Relaxed structures: amorphous C54H46 at 1.830 g/cm³

A learned potential made each cell by melting and quenching, and DFT then relaxed it at 0 K.

A cell of the glass, at a fixed density (C80H68), relaxed in r2SCAN+rVV10:
148
Lattice="9.7753 0 0 0 9.7753 0 0 0 9.7753" pbc="T T T"
C 9.647 2.406 0.047
C 3.089 4.035 0.095
C 3.911 7.762 0.194
C 4.979 0.187 0.322
H 6.421 6.892 0.26
C 0.099 7.566 0.46
C 1.826 3.722 0.564
H 7.803 5.87 0.634
H 9.622 6.512 0.573
H 8.602 9.226 0.569
H 2.685 0.895 0.728
C 7.029 1.459 0.675
C 3.457 6.503 0.732
H 1.111 7.66 0.84
H 7.541 0.528 0.901
H 5.048 2.221 0.888
C 8.89 3.113 0.985
C 4.072 9.002 1.041
C 5.578 1.289 1.098
C 7.077 6.565 1.062
C 8.929 8.434 1.235
H 1.885 9.202 1.309
C 2.787 0.027 1.376
C 7.646 2.591 1.38
C 1.071 4.511 1.469
H 6.458 5.972 1.737
H 4.145 3.452 1.845
C 9.526 4.107 1.756
C 7.726 7.718 1.826
C 2.722 6.463 1.915
H 6.994 8.499 2.003
H 9.449 8.956 2.044
C 1.558 5.64 2.154
H 5.319 7.622 2.169
H 0.907 1.904 2.267
H 2.832 0.389 2.4
C 4.771 8.546 2.37
C 7.071 3.03 2.53
C 5.681 1.039 2.552
H 3.471 1.997 2.565
C 3.79 3.01 2.771
C 8.836 4.663 2.846
H 8.002 7.348 2.807
H 4.981 5.04 2.995
C 2.706 7.451 2.959
C 5.605 9.576 3.022
H 2.916 3.576 3.052
H 0.796 0.461 3.235
C 0.515 1.507 3.199
H 9.197 1.562 3.157
C 7.575 4.167 3.163
C 0.793 6.263 3.167
C 6.099 2.227 3.313
C 3.727 8.27 3.395
C 9.364 5.708 3.625
C 1.5 7.39 3.643
C 4.902 3.078 3.783
C 5.298 4.566 3.943
H 2.762 5.281 3.889
C 6.745 4.851 4.036
H 6.542 8.093 4.141
H 6.633 1.89 4.205
H 9 8.821 4.232
H 0.95 3.336 4.268
C 6.104 9.082 4.326
C 1.084 2.257 4.378
H 2.149 2.049 4.484
C 1.279 8.345 4.645
H 4.559 2.669 4.74
C 8.61 6.201 4.691
C 3.692 8.812 4.7
H 6.905 9.72 4.685
C 7.276 5.858 4.797
H 2.871 3.899 4.916
C 3.07 4.962 4.871
C 0.036 8.893 4.948
C 4.524 5.239 5.029
H 4.682 6.322 5.004
H 0.625 1.963 5.318
H 9.032 6.962 5.321
C 2.42 8.877 5.326
C 4.992 8.998 5.34
H 8.523 1.379 5.399
H 7.508 2.931 5.415
H 6.622 6.378 5.468
H 1.257 5.563 5.855
C 2.338 5.674 5.931
H 2.604 6.724 5.902
H 5.987 3.477 6.041
H 4.864 4.915 6.018
H 9.119 3.989 6.088
H 7.2 8.031 6.132
C 9.643 9.581 6.117
H 7.533 0.268 6.311
C 8.512 0.728 6.271
C 6.849 2.865 6.27
H 6.494 1.846 6.395
H 3.163 3.454 6.612
C 2.184 9.36 6.631
C 5.324 8.86 6.652
H 4.685 1.597 6.753
C 2.813 2.48 6.904
H 2.687 5.321 6.9
H 9.041 7.877 6.923
C 3.648 1.463 7.023
C 6.572 8.137 7.02
H 1.752 2.378 7.084
C 0.897 9.544 7.087
H 8.638 1.346 7.152
C 9.031 3.852 7.175
H 1.457 7.228 7.192
C 3.234 0.105 7.537
H 9.764 3.101 7.459
C 7.611 3.401 7.504
C 6.078 6.796 7.452
C 7.053 5.794 7.609
H 4.883 3.459 7.748
C 8.395 6.167 7.743
C 9.376 5.166 7.78
C 6.731 4.493 7.91
C 8.713 7.59 7.942
C 4.478 9.056 7.857
C 4.901 6.603 8.149
C 0.845 5.517 8.164
C 1.248 6.932 8.222
C 7.509 8.492 8.176
H 7.801 9.534 8.182
H 5.818 0.956 8.344
H 7.629 2.638 8.281
H 1.594 4.752 8.261
C 5.408 4.149 8.425
H 2.771 0.285 8.502
C 0.548 9.351 8.518
C 4.292 7.79 8.648
H 9.448 0.14 8.797
C 5.199 0.192 8.795
C 4.646 5.381 8.756
H 2.174 7.065 8.754
C 0.188 7.86 8.756
H 1.8 2.029 9.028
H 7.031 8.306 9.129
H 3.479 3.29 9.189
H 1.323 9.63 9.221
H 9.163 1.633 9.257
H 5.539 3.546 9.345
H 7.101 1.595 9.376
C 1.203 2.621 9.705
C 3.67 5.303 9.736

A cell of the glass, at a fixed density (C80H68), relaxed in r2SCAN+rVV10:
148
Lattice="9.7753 0 0 0 9.7753 0 0 0 9.7753" pbc="T T T"
H 7.852 5.311 0.055
C 6.104 9.12 0.11
C 2.861 0.325 0.19
H 0.281 2.956 0.236
H 2.929 3.783 0.201
C 1.183 8.555 0.181
H 8.835 1.121 0.374
C 6.052 4.239 0.359
C 6.83 5.576 0.381
C 2.591 8.659 0.424
C 4.208 0.741 0.496
C 1.965 5.717 0.47
H 6.732 3.406 0.564
C 8.691 8.72 0.622
H 9.748 5.026 0.741
C 3.446 7.729 0.91
C 0.179 7.968 0.892
H 5.268 4.227 1.122
H 4.462 8.022 1.114
C 0.739 5.54 1.324
C 3.055 6.363 1.337
H 3.938 5.724 1.425
C 6.574 9.524 1.367
C 0.182 6.852 1.746
C 4.611 1.11 1.772
C 6.976 6.089 1.796
H 7.437 7.07 1.77
C 7.837 9.09 1.77
H 8.557 4.682 2.009
C 5.876 0.656 2.181
C 2.65 2.643 2.173
H 2.572 3.718 2.196
H 0.931 4.926 2.205
H 5.984 6.237 2.238
C 1.487 1.861 2.27
H 9.669 3.298 2.28
H 1.654 0.798 2.388
C 0.185 2.267 2.379
H 6.561 3.428 2.405
H 2.676 6.433 2.37
C 3.929 2.1 2.549
H 9.173 1.554 2.576
C 7.827 5.151 2.66
H 2.351 8.532 2.735
H 4.871 8.62 2.964
H 0.496 8.959 2.992
C 8.206 9.201 3.075
C 6.986 4.01 3.212
C 9.547 7.011 3.162
C 6.319 0.897 3.493
C 9.424 8.513 3.535
C 4.625 2.627 3.633
H 0.74 6.754 3.637
H 4.221 7.134 3.602
H 7.648 3.299 3.705
H 1.726 3.8 3.693
C 4.24 8.211 3.749
C 2.853 8.783 3.663
H 2.886 0.088 3.759
C 8.552 5.945 3.785
C 7.419 0.188 3.981
C 4.586 4.023 4.042
H 7.055 7.47 3.954
C 5.884 4.564 4.065
H 9.435 3.996 4.239
C 5.632 1.828 4.315
H 2.209 2.219 4.391
C 2.082 4.567 4.35
C 7.389 6.606 4.536
H 2.281 8.387 4.492
C 3.469 4.749 4.574
C 9.425 4.97 4.74
C 6.147 5.761 4.736
C 1.108 5.303 4.991
C 9.703 8.717 4.951
H 1.529 0.824 5.142
C 4.832 8.568 5.058
C 7.755 0.293 5.342
C 2.142 1.703 5.341
H 7.591 3.281 5.253
H 0.828 8.252 5.286
H 4.899 9.621 5.292
C 3.82 5.74 5.508
C 5.142 6.271 5.524
H 7.708 7.015 5.494
H 3.158 1.399 5.608
C 5.965 1.89 5.689
C 8.949 9.432 5.805
C 5.298 7.664 5.907
C 8.761 4.804 6.074
C 1.481 6.076 6.116
C 6.989 1.059 6.221
H 0.49 2.838 6.161
C 7.88 3.642 6.221
H 4.672 3.51 6.262
C 1.518 2.558 6.36
C 2.822 6.192 6.414
H 2.021 8.318 6.415
H 8.495 2.831 6.625
H 2.49 0.185 6.748
C 5.48 2.912 6.666
H 0.001 7.513 6.676
H 5.874 7.95 6.764
H 6.331 4.841 7.049
C 0.389 6.565 7.026
C 6.666 3.811 7.096
C 9.033 5.618 7.084
C 2.011 9.089 7.165
C 9.3 9.607 7.189
H 5.501 0.102 7.331
C 2.114 3.027 7.449
H 5.077 2.413 7.553
H 3.92 0.751 7.743
C 7.318 1.058 7.656
H 3.138 2.734 7.653
H 4.247 7.05 7.732
H 4.247 8.792 7.715
C 0.736 9.444 7.747
H 1.1 4.778 7.793
C 3.316 6.49 7.777
H 4.111 4.502 7.908
H 8.483 5.548 8.011
H 0.753 6.773 8.03
H 6.476 8.304 8.029
H 2.635 8.765 7.971
C 4.645 9.758 7.977
C 8.381 0.377 8.141
H 6.965 3.604 8.117
H 6.501 6.175 8.124
H 6.68 1.597 8.34
H 2.628 7.095 8.336
H 9.582 2.565 8.361
C 1.447 3.97 8.415
C 3.637 5.226 8.566
C 0.159 3.366 9.013
C 6.424 7.957 9.05
H 9.125 4.093 9.05
C 6.478 6.609 9.119
C 0.714 -0.001 9.214
H 5.576 4.03 9.19
H 1.789 2.005 9.278
H 4.39 5.537 9.281
C 5.054 0.078 9.377
C 2.489 4.586 9.362
C 9.008 0.238 9.533
C 1.799 0.967 9.498
H 1.652 6.471 9.53
H 8.148 8.036 9.747

A cell of the glass, at a fixed density (C80H68), relaxed in r2SCAN+rVV10:
148
Lattice="9.7753 0 0 0 9.7753 0 0 0 9.7753" pbc="T T T"
C 4.596 1.908 0.114
C 4.572 9.245 0.132
C 6.921 7.261 0.301
C 3.746 0.695 0.43
H 7.7 2.495 0.418
C 8.774 2.575 0.406
H 9.053 7.341 0.433
C 9.275 1.132 0.54
C 8.213 8.045 0.477
H 4.091 8.353 0.514
H 1.449 8.715 0.598
H 5.56 9.339 0.587
C 4.514 3.069 0.81
C 5.668 4.013 0.789
H 0.549 1.196 0.898
C 0.974 4.593 0.864
C 2.371 5.053 0.976
C 5.242 5.488 1.034
H 0.275 5.372 1.214
H 9.023 3.091 1.321
C 6.495 6.301 1.25
H 2.634 2.711 1.53
C 8.457 0.537 1.631
H 0.823 3.786 1.581
H 0.735 7.242 1.715
C 8.254 8.857 1.818
C 3.243 0.507 1.866
C 3.521 3.206 1.921
C 6.537 3.601 1.948
H 3.302 7.293 1.93
H 2.253 0.931 2.007
H 3.093 9.215 2.012
C 7.402 5.821 2.148
H 6.515 2.547 2.171
C 3.137 4.663 2.185
C 4.417 5.505 2.288
H 5.324 8.443 2.349
H 7.272 8.736 2.286
H 8.285 6.39 2.355
H 5.225 0.822 2.587
C 7.341 4.466 2.585
H 1.66 2.4 2.668
C 3.911 6.853 2.733
H 8.17 2.357 2.754
C 0.425 7.317 2.755
C 8.337 1.305 2.853
C 4.204 1.015 2.951
C 9.291 8.502 3.023
H 5.012 5.098 3.098
H 0.041 6.355 3.087
C 4.014 2.504 3.159
C 4.964 7.87 3.198
C 0.064 1.155 3.308
H 1.336 7.461 3.324
C 0.45 9.655 3.32
C 0.849 2.335 3.357
H 8.038 4.139 3.355
H 4.933 2.968 3.511
C 2.451 5.09 3.502
H 7.634 0.882 3.571
H 5.814 7.313 3.598
H 1.45 9.391 3.639
C 3.001 6.333 3.792
H 3.276 2.668 3.934
H 7.613 7.684 4.063
C 3.989 0.229 4.216
C 0.696 3.343 4.307
C 8.464 8.321 4.31
C 4.38 8.725 4.27
C 1.542 4.508 4.447
H 6.264 4.384 4.488
H 8.038 9.276 4.614
H 8.42 5.78 4.766
H 2.432 1.543 4.877
H 5.11 5.651 4.873
H 8.905 2.205 5.118
C 3.056 6.857 5.073
H 0.474 7.483 5.196
C 2.997 0.694 5.255
C 9.54 3.043 5.325
H 3.71 3.837 5.27
C 5.638 4.792 5.279
H 2.264 9.672 5.325
C 3.943 7.911 5.381
H 7.014 2.184 5.482
C 9.21 7.659 5.485
H 5.019 2.757 5.696
C 8.506 6.347 5.7
H 6.563 7.29 5.746
C 4.652 3.774 5.794
C 1.577 5.058 5.77
C 2.474 6.104 6.084
H 8.023 0.89 6.159
C 7.146 6.568 6.322
H 0.615 0.432 6.436
C 7.212 1.589 6.384
C 6.439 5.263 6.441
H 9.058 5.737 6.399
H 6.317 0.999 6.57
H 2.682 3.019 6.589
C 9.616 3.531 6.608
C 4.524 7.963 6.62
C 3.431 1.024 6.691
H 4.484 1.283 6.717
H 1.532 8.729 6.695
H 7.151 4.504 6.758
C 9.243 8.425 6.791
H 5.339 8.658 6.801
H 4.445 3.947 6.852
C 0.865 4.491 6.856
C 0.656 9.291 7.043
C 2.615 2.168 7.248
H 5.721 5.363 7.237
H 3.326 0.134 7.318
H 1.559 1.925 7.294
C 2.971 6.281 7.378
C 7.539 2.459 7.556
C 4.154 7.036 7.585
C 8.776 3.111 7.704
C 7.415 7.065 7.727
C 8.349 8.213 7.766
H 8.041 6.236 8.129
H 8.916 0.997 8.248
H 2.942 2.495 8.237
C 1.211 4.839 8.172
H 5.656 0.753 8.39
C 2.36 5.601 8.417
C 0.832 9.63 8.518
H 1.504 0.704 8.594
C 6.53 2.64 8.558
H 5.66 4.472 8.559
C 4.968 6.704 8.708
C 6.363 7.12 8.82
H 4.721 9.084 8.848
C 5.603 1.707 8.884
C 9.265 0.329 9.027
C 9.281 3.357 9.029
H 2.456 8.299 8.985
C 8.264 8.99 9.031
H 7.271 9.467 9.027
H 0.883 7.555 9.148
C 6.364 3.963 9.212
H 7.278 4.555 9.22
C 0.544 4.217 9.254
C 1.432 8.484 9.305
H 2.879 0.702 9.545
C 3.019 5.584 9.68
C 4.398 5.975 9.708

A cell of the glass, at a fixed density (C79H68), relaxed in r2SCAN+rVV10:
147
Lattice="9.7371 0 0 0 9.7371 0 0 0 9.7371" pbc="T T T"
C 7.645 0.033 0.002
C 1.804 5.967 0.02
C 4.787 6.279 0.137
H 9.329 1.452 0.19
C 6.673 4.642 0.234
C 9.044 5.352 0.209
C 7.632 5.879 0.184
H 8.14 8.807 0.204
C 2.386 1.293 0.529
C 4.855 2.093 0.452
H 5.533 9.269 0.52
H 3.091 9.03 0.59
C 8.425 1.146 0.698
H 4.779 3.158 0.712
C 2.625 8.09 0.847
C 6.391 0.108 0.864
C 3.621 1.502 1.017
C 7.471 2.315 0.99
H 7.426 6.581 0.996
H 1.782 5.912 1.108
C 6.105 1.58 1.2
H 1.619 8.294 1.22
C 9.456 4.387 1.294
H 6.409 4.519 1.285
C 4.672 6.648 1.447
H 0.723 0.255 1.461
H 0.791 4.332 1.475
H 8.714 0.746 1.672
C 1.426 1.053 1.683
H 6.693 9.429 1.805
H 0.83 1.951 1.891
C 3.437 7.399 1.898
H 0.036 6.658 2.219
H 4.217 9.675 2.206
C 7.752 3.063 2.305
H 7.843 8.439 2.259
C 3.713 0.893 2.389
C 8.598 4.09 2.411
H 2.814 6.644 2.402
H 6.364 5.724 2.5
H 5.62 8.485 2.492
C 5.816 1.905 2.644
C 5.502 6.362 2.663
H 3.656 8.096 2.701
C 2.296 0.664 2.87
H 0.436 8.217 2.938
H 2.158 9.327 3.028
C 4.613 1.697 3.176
C 6.703 2.844 3.244
C 0.089 7.206 3.162
C 5.999 7.769 3.214
C 7.481 7.935 3.151
H 8.555 4.742 3.273
H 4.098 3.585 3.354
H 3.826 5.225 3.423
H 2.323 4.5 3.67
C 4.656 5.805 3.801
H 0.835 6.725 3.798
C 8.469 7.26 3.81
C 4.139 2.753 4.065
C 2.074 1.276 4.253
H 7.503 1.01 4.354
H 5.303 5.155 4.38
C 5.104 8.053 4.409
C 6.488 3.389 4.489
C 2.051 3.903 4.548
C 2.777 2.576 4.634
C 0.592 3.716 4.649
H 5.633 0.324 4.714
C 0.657 1.278 4.719
C 4.228 6.919 4.667
H 0.016 4.604 4.822
H 2.595 0.56 4.897
C 9.733 2.509 4.889
H 1.745 8.493 4.892
C 8.237 6.548 4.98
C 4.99 9.25 4.987
C 5.154 3.109 5.11
C 0.146 0.122 5.294
H 8.957 5.807 5.276
C 7.698 1.175 5.414
C 7.492 3.62 5.511
C 3.182 7.006 5.521
C 8.433 2.47 5.64
C 0.931 8.737 5.554
H 8.076 8.854 5.609
H 2.939 2.423 5.695
H 4.808 3.958 5.706
H 4.223 9.435 5.723
H 5.232 2.291 5.842
C 2.236 4.683 5.846
C 7.125 6.692 5.823
C 8.527 0.061 5.908
H 6.747 1.2 5.939
H 6.619 7.645 5.876
C 2.178 6.099 5.992
H 3.134 7.949 6.049
C 7.354 4.423 6.59
C 0.59 7.901 6.602
H 8.752 2.484 6.691
C 6.709 5.708 6.66
C 1.121 6.596 6.792
H 1.395 1.408 6.877
H 4.976 0.602 7.094
C 1.951 3.965 7.073
H 9.024 5.775 7.439
H 6.008 5.938 7.445
H 2.809 9.197 7.407
C 8.73 9.734 7.41
H 7.944 4.139 7.451
C 2.209 1.557 7.571
C 2.818 2.877 7.555
C 9.37 8.398 7.649
H 9.419 0.792 7.708
C 0.342 5.701 7.718
C 0.861 4.31 7.779
H 8.569 7.666 7.802
C 3.053 0.385 7.913
H 4.065 6.716 7.87
H 6.782 9.065 7.902
H 6.987 1.068 7.959
C 4.511 0.666 8.079
C 4.031 3.122 8.139
C 7.461 0.128 8.225
H 3.663 5.126 8.17
H 5.872 2.262 8.329
H 0.013 2.465 8.304
C 4.438 4.445 8.479
H 2 7.76 8.58
H 0.177 8.464 8.588
C 4.866 2.018 8.661
H 7.372 2.977 8.663
H 4.986 9.626 8.657
C 0.356 3.362 8.818
H 1.13 0.25 8.933
C 2.029 0.853 8.913
C 3.984 7.084 8.89
H 4.425 8.079 8.859
H 7.472 6.426 8.986
C 0.389 6.108 9.25
C 5.351 5.018 9.335
H 1.199 3.033 9.434
H 2.279 5.045 9.429
H 0.129 7.146 9.394
C 2.556 7.236 9.353
C 7.565 3.397 9.647
C 9.009 3.889 9.687

A cell of the glass, at a fixed density (C80H68), relaxed in r2SCAN+rVV10:
148
Lattice="9.7753 0 0 0 9.7753 0 0 0 9.7753" pbc="T T T"
H 6.138 2.393 0.043
H 8.734 0.321 0.133
H 7.852 2.603 0.06
H 0.71 6.855 0.188
C 7.674 0.158 0.337
C 9.694 4.469 0.404
H 5.859 8.239 0.517
C 2.219 9.234 0.477
C 1.643 0.778 0.606
H 4.379 2.004 0.563
C 0.163 3.132 0.584
C 6.994 2.491 0.699
H 2.907 2.912 0.701
C 3.991 3.021 0.676
H 9.126 7.858 0.669
H 6.213 6.027 0.76
H 7.629 8.94 0.788
H 4.54 6.047 1.029
H 7.431 4.529 1.098
H 0.17 5.134 1.208
C 7.275 1.2 1.407
H 8.09 6.214 1.372
C 5.467 6.391 1.475
C 5.563 7.882 1.498
C 6.916 3.706 1.598
H 3.395 6.874 1.682
C 2.062 8.502 1.68
H 5.424 0.293 1.808
H 4.621 8.359 1.754
C 1.454 1.451 1.863
C 0.561 2.564 1.854
C 4.404 3.761 1.904
H 8.184 1.372 1.988
H 0.574 6.542 2.06
C 5.641 4.211 2.157
C 2.737 7.495 2.249
H 6.295 8.224 2.223
H 2.736 5.091 2.282
H 8.09 7.681 2.264
H 1.423 9.032 2.348
H 3.891 0.379 2.358
C 6.131 0.895 2.365
C 8.204 6.6 2.383
H 7.546 3.485 2.47
H 5.588 1.827 2.56
C 3.278 4.254 2.745
H 2.541 3.463 2.824
C 5.746 5.607 2.778
C 9.601 6.312 2.803
C 0.088 3.117 3.037
H 9.155 3.917 2.954
C 2.13 1.225 3.142
H 8.346 9.382 3.089
C 3.419 0.642 3.284
C 7.116 6.068 3.284
H 0.35 9.041 3.459
C 6.445 0.282 3.699
C 2.847 7.476 3.677
H 7.51 5.254 3.871
H 1.355 5.544 3.938
C 0.304 5.788 3.924
H 4.906 7.873 3.885
C 7.9 0.058 3.98
H 6.898 6.861 3.993
H 8.417 1.026 4.079
H 4.924 2.736 4.1
C 3.787 4.613 4.119
C 4.79 5.765 4.059
C 4.183 7.139 4.242
C 1.543 1.724 4.336
C 0.468 2.664 4.313
C 0.681 8.605 4.384
C 4.075 0.42 4.497
C 1.977 8.032 4.547
C 5.499 0.042 4.671
H 8.097 4.112 4.692
C 4.537 3.454 4.819
H 2.961 4.926 4.762
H 7.699 7.977 4.883
C 9.391 5.689 5.229
H 8.525 6.344 5.188
C 8.159 8.937 5.172
C 5.613 5.502 5.289
H 4.105 7.316 5.319
C 9.584 8.547 5.395
H 3.869 2.904 5.476
C 9.687 3.144 5.535
C 8.762 4.323 5.536
C 2.03 1.25 5.573
C 5.649 4.124 5.56
H 2.302 8.001 5.578
C 3.273 0.565 5.677
H 7.457 1.814 5.723
H 1.571 6.142 6.011
C 5.965 9.471 6.03
H 6.086 7.408 6.107
C 6.242 6.343 6.15
H 5.799 1.754 6.282
C 6.628 3.624 6.342
C 0.531 6.263 6.31
C 7.292 9.336 6.331
H 2.282 3.99 6.436
C 6.76 2.207 6.472
C 0.191 7.732 6.587
C 1.277 1.5 6.736
C 0.243 2.487 6.729
C 7.795 4.473 6.789
C 3.633 9.759 6.904
H 3.445 5.214 6.969
C 7.206 5.84 7.057
H 1.018 8.207 7.123
H 0.425 5.714 7.243
H 9.12 7.728 7.247
C 5.027 9.32 7.195
H 4.444 2.948 7.311
C 2.826 4.373 7.299
H 7.157 1.904 7.434
H 5.017 8.24 7.414
C 7.78 9.538 7.676
H 3.108 7.126 7.803
H 8.855 9.526 7.816
C 1.624 0.84 7.925
C 2.703 9.703 7.94
C 9.465 2.872 7.963
C 3.676 3.33 7.978
H 2.087 4.754 8.01
C 8.43 3.958 8.091
C 7.629 6.617 8.107
H 7.155 7.576 8.232
H 3.055 2.484 8.251
C 5.53 0.225 8.5
H 5.28 1.293 8.467
H 7.558 3.557 8.621
C 7.007 0.067 8.747
C 3.253 7.418 8.845
C 8.712 6.296 8.946
H 0.093 8.084 8.905
C 9.039 4.962 9.038
C 0.251 2.387 9.143
H 5.374 4.079 9.121
H 4.312 7.256 9.077
C 2.781 8.818 9.064
C 1.127 1.292 9.167
C 4.3 3.891 9.239
H 4.931 9.609 9.324
H 3.861 4.873 9.436
H 2.682 6.72 9.463
C 9.568 7.32 9.615

A cell of the glass, at a fixed density (C80H68), relaxed in r2SCAN+rVV10:
148
Lattice="9.7753 0 0 0 9.7753 0 0 0 9.7753" pbc="T T T"
H 8.01 2.065 0.124
C 1.167 3.802 0.115
C 8.527 4.052 0.115
C 3.887 9.595 0.111
C 4.543 8.256 0.229
C 0.409 1.477 0.32
C 3.638 3.52 0.529
C 7.841 3.014 0.607
C 8.354 5.426 0.646
C 4.248 5.899 0.558
C 7.434 9.484 0.623
C 1.137 2.519 0.843
H 1.137 4.637 0.812
C 3.85 7.199 0.827
C 8.949 9.137 0.776
H 9.309 5.809 0.999
H 3.603 0.234 1.07
C 0.122 0.425 1.154
C 5.861 1.729 1.342
C 3.801 4.755 1.362
H 2.203 8.44 1.421
H 7.627 5.477 1.459
C 6.549 0.341 1.634
C 3.379 2.466 1.559
H 1.909 6.716 1.583
H 0.125 7.426 1.629
C 6.903 2.783 1.72
C 2.663 7.494 1.693
H 5.736 9.4 1.779
C 2.094 2.164 1.864
H 2.893 4.945 1.935
C 9.157 8.159 1.951
H 4.591 4.53 2.078
C 4.589 1.865 2.234
H 8.263 7.606 2.18
H 0.204 4.069 2.33
C 0.61 0.293 2.455
H 7.058 0.481 2.586
H 5.697 5.926 2.608
H 4.326 0.903 2.688
H 1.147 5.488 2.83
H 2.897 7.577 2.761
H 4.937 8.315 2.791
C 1.678 1.213 2.929
H 8.081 3.872 2.916
C 7.245 3.19 2.969
H 9.186 5.468 3.015
C 0.032 8.96 3.031
H 4.858 2.481 3.085
C 0.298 4.849 3.077
H 4.062 6.064 3.225
H 2.527 0.629 3.29
C 5.09 6.272 3.448
H 7.277 8.806 3.514
C 5.332 7.737 3.625
H 4.603 3.947 3.739
C 6.799 7.867 3.731
H 8.519 1.29 3.831
H 1.359 1.76 3.83
H 2.529 5.268 4.03
C 7.56 6.82 4.085
H 8.625 6.9 4.113
C 7.075 2.78 4.438
C 0.416 4.233 4.444
C 0.146 8.578 4.448
H 1.314 3.616 4.51
H 0.566 7.565 4.539
H 4.807 8.098 4.516
H 9.367 3.552 4.597
C 7.935 1.513 4.73
C 5.547 5.548 4.698
C 4.921 4.148 4.762
C 7.004 5.725 4.804
H 7.31 0.632 4.894
H 5.091 2.061 4.946
H 7.662 3.553 4.909
H 8.919 8.516 4.886
H 3.445 6.369 5.017
H 2.929 8.667 5.034
C 2.828 5.479 5.055
C 5.733 2.917 5.193
C 0.927 9.536 5.225
H 5.407 0.032 5.376
C 2.301 9.47 5.395
H 3.065 3.371 5.503
C 0.424 5.272 5.51
C 3.64 4.298 5.566
H 5.168 6.101 5.572
C 0.446 0.964 5.793
C 8.949 1.663 5.858
C 7.682 5.297 5.891
C 1.649 5.854 5.858
H 6.508 8.521 5.932
C 2.715 0.857 6.086
C 9.059 5.729 6.133
C 5.809 9.292 6.246
C 1.579 1.624 6.341
H 3.732 1.087 6.354
H 3.878 4.478 6.62
C 5.865 2.83 6.735
H 1.455 3.748 6.733
H 3.918 6.993 6.742
C 8.82 2.603 6.829
H 8.021 3.305 6.835
H 4.99 8.843 6.799
H 6.33 0.234 6.868
C 1.776 6.762 6.904
H 6.617 2.08 6.98
H 4.934 2.407 7.092
C 6.882 5.118 7.114
C 9.163 6.752 7.071
C 1.419 2.786 7.245
C 3.085 7.272 7.38
C 6.101 4.093 7.534
C 0.622 7.206 7.548
H 3.057 8.361 7.457
H 8.126 9.271 7.626
H 3.467 2.75 7.66
C 7.967 7.201 7.679
C 6.909 6.37 7.831
C 0.043 2.724 7.937
H 0.536 0.673 8.177
H 4.057 1.118 8.228
C 2.542 2.715 8.217
H 0.048 4.844 8.379
H 3.294 6.87 8.368
C 8.049 8.467 8.389
H 5.413 0.155 8.488
H 8.693 1.048 8.656
C 9.716 1.424 8.707
H 2.487 1.744 8.71
C 5.368 4.281 8.775
H 2.734 4.76 8.776
C 5.875 6.683 8.768
C 0.639 7.965 8.78
C 9.717 3.908 8.933
C 4.691 0.754 9.014
H 6.418 1.94 9.059
C 2.537 3.787 9.243
C 9.278 8.508 9.232
C 5.108 5.635 9.257
H 1.559 7.996 9.346
C 5.738 7.976 9.321
C 6.951 8.77 9.341
H 2.924 9.414 9.384
C 4.877 3.254 9.518
C 5.485 1.904 9.616
H 8.056 6.112 9.638
